Relaxed structures from a DFT study of an adlayer of atomic C on Mo/N-terminated β-Mo2N(001)

They can include metastable forms and reference structures, such as a clean host or a free molecule. Learned potentials proposed many of the starting structures, and made any amorphous part.

A slab (C8Mo72N36), relaxed in rev-vdW-DF2 with the first 72 atoms held:
116
Lattice="12.0037 0 0 -3.0009 9.0027 0 0 0 25" pbc="T T F"
Mo 1.511 1.5 6
Mo 7.512 1.5 6
Mo -1.49 4.501 6
Mo 4.511 4.501 6
Mo 1.51 7.502 6
Mo 7.512 7.502 6
N 0.01 0 6.094
N 6.012 0 6.094
N 3.011 3.001 6.094
N 9.013 3.001 6.094
N 0.01 6.002 6.094
N 6.012 6.002 6.094
Mo 4.511 1.5 6.188
Mo 10.513 1.5 6.188
Mo 1.511 4.501 6.188
Mo 7.512 4.501 6.188
Mo -1.49 7.502 6.188
Mo 4.511 7.502 6.188
Mo 3.011 0 7.997
Mo 9.013 0 7.997
Mo 0.01 3.001 7.997
Mo 6.012 3.001 7.997
Mo 3.011 6.002 7.997
Mo 9.013 6.002 7.997
N 1.511 1.5 8.091
N 7.512 1.5 8.091
N -1.49 4.501 8.091
N 4.511 4.501 8.091
N 1.51 7.502 8.091
N 7.512 7.502 8.091
Mo 0.01 0 8.185
Mo 6.012 0 8.185
Mo 3.011 3.001 8.185
Mo 9.013 3.001 8.185
Mo 0.01 6.002 8.185
Mo 6.012 6.002 8.185
Mo 4.511 1.5 9.993
Mo 10.513 1.5 9.993
Mo 1.511 4.501 9.993
Mo 7.512 4.501 9.993
Mo -1.49 7.502 9.993
Mo 4.511 7.502 9.993
N 3.011 0 10.088
N 9.013 0 10.088
N 0.01 3.001 10.088
N 6.012 3.001 10.088
N 3.011 6.002 10.088
N 9.013 6.002 10.088
Mo 1.511 1.5 10.182
Mo 7.512 1.5 10.182
Mo -1.49 4.501 10.182
Mo 4.511 4.501 10.182
Mo 1.51 7.502 10.182
Mo 7.512 7.502 10.182
Mo 0.01 0 11.99
Mo 6.012 0 11.99
Mo 3.011 3.001 11.99
Mo 9.013 3.001 11.99
Mo 0.01 6.002 11.99
Mo 6.012 6.002 11.99
N 4.511 1.5 12.084
N 10.513 1.5 12.084
N 1.511 4.501 12.084
N 7.512 4.501 12.084
N -1.49 7.502 12.084
N 4.511 7.502 12.084
Mo 3.011 0 12.178
Mo 9.013 0 12.178
Mo 0.01 3.001 12.178
Mo 6.012 3.001 12.178
Mo 3.011 6.002 12.178
Mo 9.013 6.002 12.178
Mo 1.534 1.51 13.976
Mo 7.515 1.513 14.023
N 0.034 0.029 14.059
N 6.021 0.048 14.064
N 2.997 3.035 14.114
N 9.019 3.048 14.092
N 0.012 6.019 14.108
N 5.989 6.007 14.11
Mo 7.512 7.556 14.125
Mo 10.514 1.521 14.19
Mo 4.523 1.575 14.241
Mo 7.476 4.495 14.199
Mo 1.491 4.555 14.214
Mo -1.469 7.474 14.232
Mo 1.531 7.534 14.151
Mo 4.534 7.491 14.214
Mo 4.455 4.516 14.304
Mo 10.457 4.544 14.301
N 1.544 1.515 16.025
Mo 3.002 0.017 16.135
N 7.499 1.445 16.094
Mo -0.05 2.922 16.133
Mo 9.116 2.885 16.145
Mo 2.892 8.906 16.082
Mo 8.855 8.899 16.072
Mo 5.95 8.96 16.129
Mo 3.085 2.954 16.241
Mo 6.022 2.998 16.181
Mo 5.939 5.905 16.177
Mo -0.15 6.041 16.248
N 1.501 7.342 16.24
N 7.506 7.358 16.225
C 1.412 4.437 16.302
Mo 3.03 5.844 16.286
Mo 9.069 5.953 16.254
C 7.55 4.445 16.39
C 10.497 1.388 16.539
C 4.475 7.491 16.522
C -1.526 7.643 16.485
C 4.524 1.429 16.569
C 10.512 4.24 17.008
C 4.735 4.454 17.093
N 3.587 4.364 17.703
N -1.508 5.349 17.686

A slab (C8Mo72N36), relaxed in rev-vdW-DF2 with the first 72 atoms held:
116
Lattice="12.0037 0 0 -3.0009 9.0027 0 0 0 25" pbc="T T F"
Mo 1.511 1.5 6
Mo 7.512 1.5 6
Mo -1.49 4.501 6
Mo 4.511 4.501 6
Mo 1.51 7.502 6
Mo 7.512 7.502 6
N 0.01 0 6.094
N 6.012 0 6.094
N 3.011 3.001 6.094
N 9.013 3.001 6.094
N 0.01 6.002 6.094
N 6.012 6.002 6.094
Mo 4.511 1.5 6.188
Mo 10.513 1.5 6.188
Mo 1.511 4.501 6.188
Mo 7.512 4.501 6.188
Mo -1.49 7.502 6.188
Mo 4.511 7.502 6.188
Mo 3.011 0 7.997
Mo 9.013 0 7.997
Mo 0.01 3.001 7.997
Mo 6.012 3.001 7.997
Mo 3.011 6.002 7.997
Mo 9.013 6.002 7.997
N 1.511 1.5 8.091
N 7.512 1.5 8.091
N -1.49 4.501 8.091
N 4.511 4.501 8.091
N 1.51 7.502 8.091
N 7.512 7.502 8.091
Mo 0.01 0 8.185
Mo 6.012 0 8.185
Mo 3.011 3.001 8.185
Mo 9.013 3.001 8.185
Mo 0.01 6.002 8.185
Mo 6.012 6.002 8.185
Mo 4.511 1.5 9.993
Mo 10.513 1.5 9.993
Mo 1.511 4.501 9.993
Mo 7.512 4.501 9.993
Mo -1.49 7.502 9.993
Mo 4.511 7.502 9.993
N 3.011 0 10.088
N 9.013 0 10.088
N 0.01 3.001 10.088
N 6.012 3.001 10.088
N 3.011 6.002 10.088
N 9.013 6.002 10.088
Mo 1.511 1.5 10.182
Mo 7.512 1.5 10.182
Mo -1.49 4.501 10.182
Mo 4.511 4.501 10.182
Mo 1.51 7.502 10.182
Mo 7.512 7.502 10.182
Mo 0.01 0 11.99
Mo 6.012 0 11.99
Mo 3.011 3.001 11.99
Mo 9.013 3.001 11.99
Mo 0.01 6.002 11.99
Mo 6.012 6.002 11.99
N 4.511 1.5 12.084
N 10.513 1.5 12.084
N 1.511 4.501 12.084
N 7.512 4.501 12.084
N -1.49 7.502 12.084
N 4.511 7.502 12.084
Mo 3.011 0 12.178
Mo 9.013 0 12.178
Mo 0.01 3.001 12.178
Mo 6.012 3.001 12.178
Mo 3.011 6.002 12.178
Mo 9.013 6.002 12.178
N 0.024 0.015 14.044
N 6.026 0.015 14.044
Mo 1.512 1.5 14.025
Mo 7.514 1.5 14.025
N 3.007 3.036 14.104
N 9.009 3.036 14.104
N 0.007 6.002 14.103
N 6.009 6.001 14.103
Mo 1.509 7.533 14.119
Mo 7.511 7.533 14.119
Mo 4.473 1.484 14.196
Mo 10.475 1.484 14.196
Mo 1.421 4.461 14.247
Mo 7.424 4.461 14.247
Mo -1.502 7.444 14.209
Mo 4.5 7.444 14.21
Mo 4.468 4.527 14.306
Mo 10.47 4.527 14.305
N 1.501 1.459 16.088
N 7.502 1.459 16.088
Mo -0.001 8.994 16.127
Mo 2.886 8.967 16.066
Mo 6 8.995 16.126
Mo 8.888 8.968 16.066
Mo 3.119 2.937 16.165
Mo 9.12 2.938 16.165
Mo -0.021 2.958 16.169
Mo 5.98 2.958 16.169
Mo -0.071 5.948 16.243
Mo 5.931 5.949 16.243
N 1.505 7.345 16.193
N 7.507 7.345 16.192
Mo 3.102 5.93 16.264
Mo 9.104 5.929 16.264
C -1.517 7.588 16.4
C 4.485 7.589 16.401
C 4.502 1.425 16.53
C 10.504 1.425 16.529
C 1.516 4.434 16.462
C 7.517 4.434 16.463
C 4.527 4.234 17.069
C 10.529 4.234 17.069
N -1.459 5.372 17.698
N 4.543 5.372 17.698

A slab (C8Mo72N36), relaxed in rev-vdW-DF2 with the first 72 atoms held:
116
Lattice="12.0037 0 0 -3.0009 9.0027 0 0 0 25" pbc="T T F"
Mo 1.511 1.5 6
Mo 7.512 1.5 6
Mo -1.49 4.501 6
Mo 4.511 4.501 6
Mo 1.51 7.502 6
Mo 7.512 7.502 6
N 0.01 0 6.094
N 6.012 0 6.094
N 3.011 3.001 6.094
N 9.013 3.001 6.094
N 0.01 6.002 6.094
N 6.012 6.002 6.094
Mo 4.511 1.5 6.188
Mo 10.513 1.5 6.188
Mo 1.511 4.501 6.188
Mo 7.512 4.501 6.188
Mo -1.49 7.502 6.188
Mo 4.511 7.502 6.188
Mo 3.011 0 7.997
Mo 9.013 0 7.997
Mo 0.01 3.001 7.997
Mo 6.012 3.001 7.997
Mo 3.011 6.002 7.997
Mo 9.013 6.002 7.997
N 1.511 1.5 8.091
N 7.512 1.5 8.091
N -1.49 4.501 8.091
N 4.511 4.501 8.091
N 1.51 7.502 8.091
N 7.512 7.502 8.091
Mo 0.01 0 8.185
Mo 6.012 0 8.185
Mo 3.011 3.001 8.185
Mo 9.013 3.001 8.185
Mo 0.01 6.002 8.185
Mo 6.012 6.002 8.185
Mo 4.511 1.5 9.993
Mo 10.513 1.5 9.993
Mo 1.511 4.501 9.993
Mo 7.512 4.501 9.993
Mo -1.49 7.502 9.993
Mo 4.511 7.502 9.993
N 3.011 0 10.088
N 9.013 0 10.088
N 0.01 3.001 10.088
N 6.012 3.001 10.088
N 3.011 6.002 10.088
N 9.013 6.002 10.088
Mo 1.511 1.5 10.182
Mo 7.512 1.5 10.182
Mo -1.49 4.501 10.182
Mo 4.511 4.501 10.182
Mo 1.51 7.502 10.182
Mo 7.512 7.502 10.182
Mo 0.01 0 11.99
Mo 6.012 0 11.99
Mo 3.011 3.001 11.99
Mo 9.013 3.001 11.99
Mo 0.01 6.002 11.99
Mo 6.012 6.002 11.99
N 4.511 1.5 12.084
N 10.513 1.5 12.084
N 1.511 4.501 12.084
N 7.512 4.501 12.084
N -1.49 7.502 12.084
N 4.511 7.502 12.084
Mo 3.011 0 12.178
Mo 9.013 0 12.178
Mo 0.01 3.001 12.178
Mo 6.012 3.001 12.178
Mo 3.011 6.002 12.178
Mo 9.013 6.002 12.178
Mo 1.496 1.49 14.007
Mo 7.511 1.492 13.98
N 2.997 3.005 14.106
N 8.993 2.983 14.067
N -0.027 6.017 14.094
N 6.01 6.004 14.138
N 3.012 8.984 14.061
N 8.994 8.996 14.091
Mo 10.486 1.425 14.223
Mo 4.477 1.462 14.203
Mo 1.498 4.495 14.222
Mo 7.454 4.478 14.227
Mo 10.477 4.5 14.175
Mo 4.469 7.423 14.185
Mo -1.571 7.468 14.222
Mo 1.491 7.532 14.187
Mo 4.446 4.524 14.25
Mo 7.479 7.55 14.291
N 7.555 1.438 16.036
N 1.479 1.453 16.041
Mo 3.011 0.014 16.144
Mo 5.871 0.011 16.092
Mo 6.005 2.921 16.149
Mo 0.051 3.046 16.122
Mo 9.116 3.14 16.084
Mo 0.192 5.889 16.125
Mo 11.897 0.026 16.23
Mo 3.13 3.024 16.163
Mo 6.149 5.907 16.2
Mo 8.98 6.037 16.201
Mo 6.084 8.998 16.239
N -1.445 4.611 16.334
Mo 3.102 5.98 16.266
N 1.537 7.434 16.344
C 4.526 7.585 16.298
C 10.534 1.64 16.437
C -1.464 7.513 16.376
C 7.539 4.4 16.524
C 4.494 1.486 16.55
C 1.591 4.42 16.59
C 4.582 4.345 16.962
C 7.541 7.292 17.133
N 4.605 5.42 17.689
N 7.513 8.443 17.714

A slab (C8Mo72N36), relaxed in rev-vdW-DF2 with the first 72 atoms held:
116
Lattice="12.0037 0 0 -3.0009 9.0027 0 0 0 25" pbc="T T F"
Mo 1.511 1.5 6
Mo 7.512 1.5 6
Mo -1.49 4.501 6
Mo 4.511 4.501 6
Mo 1.51 7.502 6
Mo 7.512 7.502 6
N 0.01 0 6.094
N 6.012 0 6.094
N 3.011 3.001 6.094
N 9.013 3.001 6.094
N 0.01 6.002 6.094
N 6.012 6.002 6.094
Mo 4.511 1.5 6.188
Mo 10.513 1.5 6.188
Mo 1.511 4.501 6.188
Mo 7.512 4.501 6.188
Mo -1.49 7.502 6.188
Mo 4.511 7.502 6.188
Mo 3.011 0 7.997
Mo 9.013 0 7.997
Mo 0.01 3.001 7.997
Mo 6.012 3.001 7.997
Mo 3.011 6.002 7.997
Mo 9.013 6.002 7.997
N 1.511 1.5 8.091
N 7.512 1.5 8.091
N -1.49 4.501 8.091
N 4.511 4.501 8.091
N 1.51 7.502 8.091
N 7.512 7.502 8.091
Mo 0.01 0 8.185
Mo 6.012 0 8.185
Mo 3.011 3.001 8.185
Mo 9.013 3.001 8.185
Mo 0.01 6.002 8.185
Mo 6.012 6.002 8.185
Mo 4.511 1.5 9.993
Mo 10.513 1.5 9.993
Mo 1.511 4.501 9.993
Mo 7.512 4.501 9.993
Mo -1.49 7.502 9.993
Mo 4.511 7.502 9.993
N 3.011 0 10.088
N 9.013 0 10.088
N 0.01 3.001 10.088
N 6.012 3.001 10.088
N 3.011 6.002 10.088
N 9.013 6.002 10.088
Mo 1.511 1.5 10.182
Mo 7.512 1.5 10.182
Mo -1.49 4.501 10.182
Mo 4.511 4.501 10.182
Mo 1.51 7.502 10.182
Mo 7.512 7.502 10.182
Mo 0.01 0 11.99
Mo 6.012 0 11.99
Mo 3.011 3.001 11.99
Mo 9.013 3.001 11.99
Mo 0.01 6.002 11.99
Mo 6.012 6.002 11.99
N 4.511 1.5 12.084
N 10.513 1.5 12.084
N 1.511 4.501 12.084
N 7.512 4.501 12.084
N -1.49 7.502 12.084
N 4.511 7.502 12.084
Mo 3.011 0 12.178
Mo 9.013 0 12.178
Mo 0.01 3.001 12.178
Mo 6.012 3.001 12.178
Mo 3.011 6.002 12.178
Mo 9.013 6.002 12.178
Mo 1.499 1.507 14.009
Mo 7.52 1.499 13.987
N 3.001 3.019 14.103
N 8.992 3 14.085
N -0.028 6.012 14.091
N 3.004 9 14.053
N 8.982 9.002 14.087
Mo 4.481 1.477 14.2
Mo 10.514 1.466 14.23
Mo 1.507 4.499 14.222
Mo 10.485 4.482 14.206
N 6.001 6.013 14.196
Mo -1.523 7.497 14.178
Mo 1.473 7.545 14.161
Mo 4.504 7.494 14.164
Mo 4.457 4.548 14.289
Mo 7.502 4.546 14.258
Mo 7.469 7.542 14.29
N 7.548 1.461 16.04
Mo 3.014 0.041 16.145
Mo 5.835 0.026 16.084
N 1.506 1.485 16.053
Mo 9.116 3.123 16.11
Mo 0.169 5.864 16.121
Mo 5.999 2.948 16.158
Mo 0.014 3.001 16.151
Mo 3.124 3.02 16.157
Mo 9.039 6.073 16.213
C 4.438 7.578 16.237
Mo 6.021 8.931 16.233
Mo 8.936 8.963 16.153
Mo 6.129 5.92 16.291
Mo 3.084 5.97 16.252
N 1.512 7.438 16.308
C -1.434 7.526 16.33
N -1.44 4.586 16.399
C 10.51 1.544 16.522
C 4.51 1.514 16.575
C 1.569 4.409 16.578
C 7.544 4.437 16.577
C 4.555 4.35 16.977
C 7.69 7.536 17.076
N 4.531 5.415 17.712
N 6.584 7.519 17.732

A slab (C9Mo72N36), relaxed in rev-vdW-DF2 with the first 72 atoms held:
117
Lattice="12.0037 0 0 -3.0009 9.0027 0 0 0 25" pbc="T T F"
Mo 1.511 1.5 6
Mo 7.512 1.5 6
Mo -1.49 4.501 6
Mo 4.511 4.501 6
Mo 1.51 7.502 6
Mo 7.512 7.502 6
N 0.01 0 6.094
N 6.012 0 6.094
N 3.011 3.001 6.094
N 9.013 3.001 6.094
N 0.01 6.002 6.094
N 6.012 6.002 6.094
Mo 4.511 1.5 6.188
Mo 10.513 1.5 6.188
Mo 1.511 4.501 6.188
Mo 7.512 4.501 6.188
Mo -1.49 7.502 6.188
Mo 4.511 7.502 6.188
Mo 3.011 0 7.997
Mo 9.013 0 7.997
Mo 0.01 3.001 7.997
Mo 6.012 3.001 7.997
Mo 3.011 6.002 7.997
Mo 9.013 6.002 7.997
N 1.511 1.5 8.091
N 7.512 1.5 8.091
N -1.49 4.501 8.091
N 4.511 4.501 8.091
N 1.51 7.502 8.091
N 7.512 7.502 8.091
Mo 0.01 0 8.185
Mo 6.012 0 8.185
Mo 3.011 3.001 8.185
Mo 9.013 3.001 8.185
Mo 0.01 6.002 8.185
Mo 6.012 6.002 8.185
Mo 4.511 1.5 9.993
Mo 10.513 1.5 9.993
Mo 1.511 4.501 9.993
Mo 7.512 4.501 9.993
Mo -1.49 7.502 9.993
Mo 4.511 7.502 9.993
N 3.011 0 10.088
N 9.013 0 10.088
N 0.01 3.001 10.088
N 6.012 3.001 10.088
N 3.011 6.002 10.088
N 9.013 6.002 10.088
Mo 1.511 1.5 10.182
Mo 7.512 1.5 10.182
Mo -1.49 4.501 10.182
Mo 4.511 4.501 10.182
Mo 1.51 7.502 10.182
Mo 7.512 7.502 10.182
Mo 0.01 0 11.99
Mo 6.012 0 11.99
Mo 3.011 3.001 11.99
Mo 9.013 3.001 11.99
Mo 0.01 6.002 11.99
Mo 6.012 6.002 11.99
N 4.511 1.5 12.084
N 10.513 1.5 12.084
N 1.511 4.501 12.084
N 7.512 4.501 12.084
N -1.49 7.502 12.084
N 4.511 7.502 12.084
Mo 3.011 0 12.178
Mo 9.013 0 12.178
Mo 0.01 3.001 12.178
Mo 6.012 3.001 12.178
Mo 3.011 6.002 12.178
Mo 9.013 6.002 12.178
N 3.022 3.006 14.031
Mo -1.495 4.499 13.993
Mo 4.513 4.509 13.999
N 11.996 0.006 14.106
Mo 1.493 1.528 14.08
N 8.985 2.987 14.078
N -0.007 6.016 14.1
N 6.014 6.024 14.11
N 5.996 0.001 14.175
Mo 4.504 1.476 14.16
Mo 10.484 1.472 14.182
Mo 7.434 1.561 14.246
Mo 1.478 4.482 14.193
Mo 7.509 4.465 14.22
Mo -1.546 7.483 14.251
Mo 1.451 7.54 14.28
Mo 4.477 7.507 14.261
Mo 7.511 7.491 14.279
N -1.482 4.479 16.036
Mo 8.948 2.946 16.127
Mo 0.034 3.039 16.123
Mo 2.86 3.061 16.056
N 4.537 4.443 16.059
N 1.525 1.405 16.16
C 4.419 1.565 16.245
Mo 6.015 2.897 16.224
Mo 0.101 6.023 16.154
Mo 2.992 5.957 16.167
Mo 6.109 6.008 16.167
Mo 8.984 5.979 16.164
Mo -2.967 8.928 16.224
Mo 6.12 8.965 16.239
C 10.568 1.575 16.318
Mo 3.12 8.902 16.261
Mo 0.087 8.973 16.255
C 7.512 4.467 16.496
C -1.47 7.433 16.539
C 1.491 4.512 16.561
C 4.54 7.425 16.567
C 7.709 1.516 17.002
C 1.537 7.333 17
C 7.516 7.311 17.02
N 6.624 1.477 17.694
N 1.532 8.413 17.706
N 7.604 8.417 17.695

A slab (C9Mo72N36), relaxed in rev-vdW-DF2 with the first 72 atoms held:
117
Lattice="12.0037 0 0 -3.0009 9.0027 0 0 0 25" pbc="T T F"
Mo 1.511 1.5 6
Mo 7.512 1.5 6
Mo -1.49 4.501 6
Mo 4.511 4.501 6
Mo 1.51 7.502 6
Mo 7.512 7.502 6
N 0.01 0 6.094
N 6.012 0 6.094
N 3.011 3.001 6.094
N 9.013 3.001 6.094
N 0.01 6.002 6.094
N 6.012 6.002 6.094
Mo 4.511 1.5 6.188
Mo 10.513 1.5 6.188
Mo 1.511 4.501 6.188
Mo 7.512 4.501 6.188
Mo -1.49 7.502 6.188
Mo 4.511 7.502 6.188
Mo 3.011 0 7.997
Mo 9.013 0 7.997
Mo 0.01 3.001 7.997
Mo 6.012 3.001 7.997
Mo 3.011 6.002 7.997
Mo 9.013 6.002 7.997
N 1.511 1.5 8.091
N 7.512 1.5 8.091
N -1.49 4.501 8.091
N 4.511 4.501 8.091
N 1.51 7.502 8.091
N 7.512 7.502 8.091
Mo 0.01 0 8.185
Mo 6.012 0 8.185
Mo 3.011 3.001 8.185
Mo 9.013 3.001 8.185
Mo 0.01 6.002 8.185
Mo 6.012 6.002 8.185
Mo 4.511 1.5 9.993
Mo 10.513 1.5 9.993
Mo 1.511 4.501 9.993
Mo 7.512 4.501 9.993
Mo -1.49 7.502 9.993
Mo 4.511 7.502 9.993
N 3.011 0 10.088
N 9.013 0 10.088
N 0.01 3.001 10.088
N 6.012 3.001 10.088
N 3.011 6.002 10.088
N 9.013 6.002 10.088
Mo 1.511 1.5 10.182
Mo 7.512 1.5 10.182
Mo -1.49 4.501 10.182
Mo 4.511 4.501 10.182
Mo 1.51 7.502 10.182
Mo 7.512 7.502 10.182
Mo 0.01 0 11.99
Mo 6.012 0 11.99
Mo 3.011 3.001 11.99
Mo 9.013 3.001 11.99
Mo 0.01 6.002 11.99
Mo 6.012 6.002 11.99
N 4.511 1.5 12.084
N 10.513 1.5 12.084
N 1.511 4.501 12.084
N 7.512 4.501 12.084
N -1.49 7.502 12.084
N 4.511 7.502 12.084
Mo 3.011 0 12.178
Mo 9.013 0 12.178
Mo 0.01 3.001 12.178
Mo 6.012 3.001 12.178
Mo 3.011 6.002 12.178
Mo 9.013 6.002 12.178
Mo 10.492 4.502 13.968
N -0.001 5.96 14.04
Mo 7.511 7.478 13.98
N 3.028 2.998 14.118
N 8.999 2.975 14.076
N 6.02 5.987 14.101
Mo 1.508 7.468 14.122
N -3 9 14.087
N 3.022 8.996 14.116
Mo 1.489 1.479 14.233
Mo 10.488 1.483 14.214
Mo 7.492 4.427 14.223
Mo 1.539 4.49 14.172
Mo -1.511 7.495 14.193
Mo 7.604 1.419 14.252
Mo 4.437 1.488 14.251
Mo 4.524 4.532 14.259
Mo 4.471 7.44 14.253
N -1.48 4.447 16.012
N 7.447 7.52 16.015
Mo 0.132 0.001 16.142
Mo 9.036 6.019 16.096
Mo 0.013 6.16 16.065
Mo 2.978 0.004 16.186
Mo 5.998 0.132 16.159
Mo 8.999 0.106 16.238
Mo 9.05 2.915 16.199
Mo 0.068 3.027 16.242
Mo 3.001 3.04 16.204
Mo 5.996 3.129 16.23
Mo 3.019 6.014 16.198
Mo 5.955 5.992 16.227
C 1.457 4.615 16.297
N 1.531 7.555 16.261
C 10.634 1.48 16.419
C 7.617 4.537 16.38
C 4.463 1.529 16.506
C 4.513 7.556 16.529
C -1.508 7.479 16.558
C 1.53 1.347 17.018
C 7.288 1.514 16.991
C 4.282 4.541 17.095
N 8.399 1.562 17.662
N 1.508 2.457 17.682
N 5.425 4.571 17.699

A slab (C9Mo72N36), relaxed in rev-vdW-DF2 with the first 72 atoms held:
117
Lattice="12.0037 0 0 -3.0009 9.0027 0 0 0 25" pbc="T T F"
Mo 1.511 1.5 6
Mo 7.512 1.5 6
Mo -1.49 4.501 6
Mo 4.511 4.501 6
Mo 1.51 7.502 6
Mo 7.512 7.502 6
N 0.01 0 6.094
N 6.012 0 6.094
N 3.011 3.001 6.094
N 9.013 3.001 6.094
N 0.01 6.002 6.094
N 6.012 6.002 6.094
Mo 4.511 1.5 6.188
Mo 10.513 1.5 6.188
Mo 1.511 4.501 6.188
Mo 7.512 4.501 6.188
Mo -1.49 7.502 6.188
Mo 4.511 7.502 6.188
Mo 3.011 0 7.997
Mo 9.013 0 7.997
Mo 0.01 3.001 7.997
Mo 6.012 3.001 7.997
Mo 3.011 6.002 7.997
Mo 9.013 6.002 7.997
N 1.511 1.5 8.091
N 7.512 1.5 8.091
N -1.49 4.501 8.091
N 4.511 4.501 8.091
N 1.51 7.502 8.091
N 7.512 7.502 8.091
Mo 0.01 0 8.185
Mo 6.012 0 8.185
Mo 3.011 3.001 8.185
Mo 9.013 3.001 8.185
Mo 0.01 6.002 8.185
Mo 6.012 6.002 8.185
Mo 4.511 1.5 9.993
Mo 10.513 1.5 9.993
Mo 1.511 4.501 9.993
Mo 7.512 4.501 9.993
Mo -1.49 7.502 9.993
Mo 4.511 7.502 9.993
N 3.011 0 10.088
N 9.013 0 10.088
N 0.01 3.001 10.088
N 6.012 3.001 10.088
N 3.011 6.002 10.088
N 9.013 6.002 10.088
Mo 1.511 1.5 10.182
Mo 7.512 1.5 10.182
Mo -1.49 4.501 10.182
Mo 4.511 4.501 10.182
Mo 1.51 7.502 10.182
Mo 7.512 7.502 10.182
Mo 0.01 0 11.99
Mo 6.012 0 11.99
Mo 3.011 3.001 11.99
Mo 9.013 3.001 11.99
Mo 0.01 6.002 11.99
Mo 6.012 6.002 11.99
N 4.511 1.5 12.084
N 10.513 1.5 12.084
N 1.511 4.501 12.084
N 7.512 4.501 12.084
N -1.49 7.502 12.084
N 4.511 7.502 12.084
Mo 3.011 0 12.178
Mo 9.013 0 12.178
Mo 0.01 3.001 12.178
Mo 6.012 3.001 12.178
Mo 3.011 6.002 12.178
Mo 9.013 6.002 12.178
Mo 1.495 1.521 13.977
Mo 7.491 1.487 13.959
N 8.984 2.972 14.042
N 2.999 3 14.076
Mo 10.495 4.468 14.118
N 0.002 6.021 14.102
N 5.994 6.023 14.123
N -2.989 8.994 14.095
N 2.985 9.001 14.089
Mo 4.517 1.506 14.229
Mo 10.512 1.451 14.2
Mo 1.504 4.503 14.208
Mo 4.468 4.499 14.207
Mo 7.458 4.463 14.189
Mo -1.557 7.44 14.243
Mo 4.427 7.442 14.246
Mo 1.45 7.589 14.252
Mo 7.478 7.569 14.267
N 1.573 1.44 16.014
N 7.533 1.386 16.001
Mo 0.004 2.965 16.105
Mo 9.098 3.108 16.058
Mo 0.126 6.012 16.149
Mo 6.068 3.007 16.15
Mo 3.039 3.083 16.195
N -1.431 4.532 16.236
Mo 6.16 5.909 16.155
Mo 3.051 5.952 16.247
Mo 9.055 6.008 16.179
Mo 2.974 8.948 16.216
Mo 0.128 8.97 16.242
Mo 6.096 8.979 16.223
Mo 8.963 8.992 16.218
C 4.551 1.571 16.406
C 10.513 1.574 16.428
C 1.447 4.431 16.423
C 7.589 4.441 16.473
C -1.468 7.519 16.508
C 4.561 7.468 16.48
C 4.755 4.443 16.977
C 7.579 7.274 17.021
C 1.511 7.26 17.05
N 3.657 4.473 17.661
N 1.574 8.387 17.687
N 7.542 8.391 17.672

A slab (C9Mo72N36), relaxed in rev-vdW-DF2 with the first 72 atoms held:
117
Lattice="12.0037 0 0 -3.0009 9.0027 0 0 0 25" pbc="T T F"
Mo 1.511 1.5 6
Mo 7.512 1.5 6
Mo -1.49 4.501 6
Mo 4.511 4.501 6
Mo 1.51 7.502 6
Mo 7.512 7.502 6
N 0.01 0 6.094
N 6.012 0 6.094
N 3.011 3.001 6.094
N 9.013 3.001 6.094
N 0.01 6.002 6.094
N 6.012 6.002 6.094
Mo 4.511 1.5 6.188
Mo 10.513 1.5 6.188
Mo 1.511 4.501 6.188
Mo 7.512 4.501 6.188
Mo -1.49 7.502 6.188
Mo 4.511 7.502 6.188
Mo 3.011 0 7.997
Mo 9.013 0 7.997
Mo 0.01 3.001 7.997
Mo 6.012 3.001 7.997
Mo 3.011 6.002 7.997
Mo 9.013 6.002 7.997
N 1.511 1.5 8.091
N 7.512 1.5 8.091
N -1.49 4.501 8.091
N 4.511 4.501 8.091
N 1.51 7.502 8.091
N 7.512 7.502 8.091
Mo 0.01 0 8.185
Mo 6.012 0 8.185
Mo 3.011 3.001 8.185
Mo 9.013 3.001 8.185
Mo 0.01 6.002 8.185
Mo 6.012 6.002 8.185
Mo 4.511 1.5 9.993
Mo 10.513 1.5 9.993
Mo 1.511 4.501 9.993
Mo 7.512 4.501 9.993
Mo -1.49 7.502 9.993
Mo 4.511 7.502 9.993
N 3.011 0 10.088
N 9.013 0 10.088
N 0.01 3.001 10.088
N 6.012 3.001 10.088
N 3.011 6.002 10.088
N 9.013 6.002 10.088
Mo 1.511 1.5 10.182
Mo 7.512 1.5 10.182
Mo -1.49 4.501 10.182
Mo 4.511 4.501 10.182
Mo 1.51 7.502 10.182
Mo 7.512 7.502 10.182
Mo 0.01 0 11.99
Mo 6.012 0 11.99
Mo 3.011 3.001 11.99
Mo 9.013 3.001 11.99
Mo 0.01 6.002 11.99
Mo 6.012 6.002 11.99
N 4.511 1.5 12.084
N 10.513 1.5 12.084
N 1.511 4.501 12.084
N 7.512 4.501 12.084
N -1.49 7.502 12.084
N 4.511 7.502 12.084
Mo 3.011 0 12.178
Mo 9.013 0 12.178
Mo 0.01 3.001 12.178
Mo 6.012 3.001 12.178
Mo 3.011 6.002 12.178
Mo 9.013 6.002 12.178
N 0.041 6.011 14.049
Mo 1.522 7.528 13.96
Mo 7.511 7.486 13.987
N -0.001 0.003 14.092
N 6.011 0.014 14.086
N 3.017 3.014 14.115
N 8.987 3.017 14.102
Mo -1.493 4.544 14.14
N 5.998 6.01 14.085
Mo 1.438 1.518 14.23
Mo 4.458 1.488 14.226
Mo 7.486 1.49 14.242
Mo 10.49 1.496 14.214
Mo 1.467 4.417 14.188
Mo 7.452 4.478 14.242
Mo 4.456 4.596 14.244
Mo -1.507 7.471 14.197
Mo 4.512 7.501 14.247
N 7.499 7.431 16.029
N 1.584 7.471 16
Mo 9.022 0.013 16.147
Mo -0.125 5.969 16.071
Mo 8.981 5.974 16.148
Mo -0.052 8.877 16.137
Mo -2.897 8.989 16.145
Mo 6.021 0.069 16.22
Mo 3.094 2.933 16.173
Mo 9.073 2.866 16.151
Mo 3.098 5.973 16.226
Mo 5.923 5.998 16.213
Mo 6.05 2.931 16.253
Mo 0.117 2.998 16.263
N -1.457 4.38 16.252
C 1.515 4.595 16.349
C 4.421 1.39 16.41
C 4.517 7.584 16.442
C 10.586 1.436 16.468
C 7.523 4.484 16.48
C -1.529 7.434 16.544
C 1.539 1.303 16.973
C 7.735 1.529 17.025
C 4.532 4.242 17.073
N 6.628 1.453 17.692
N 1.603 2.386 17.677
N 4.548 5.375 17.686
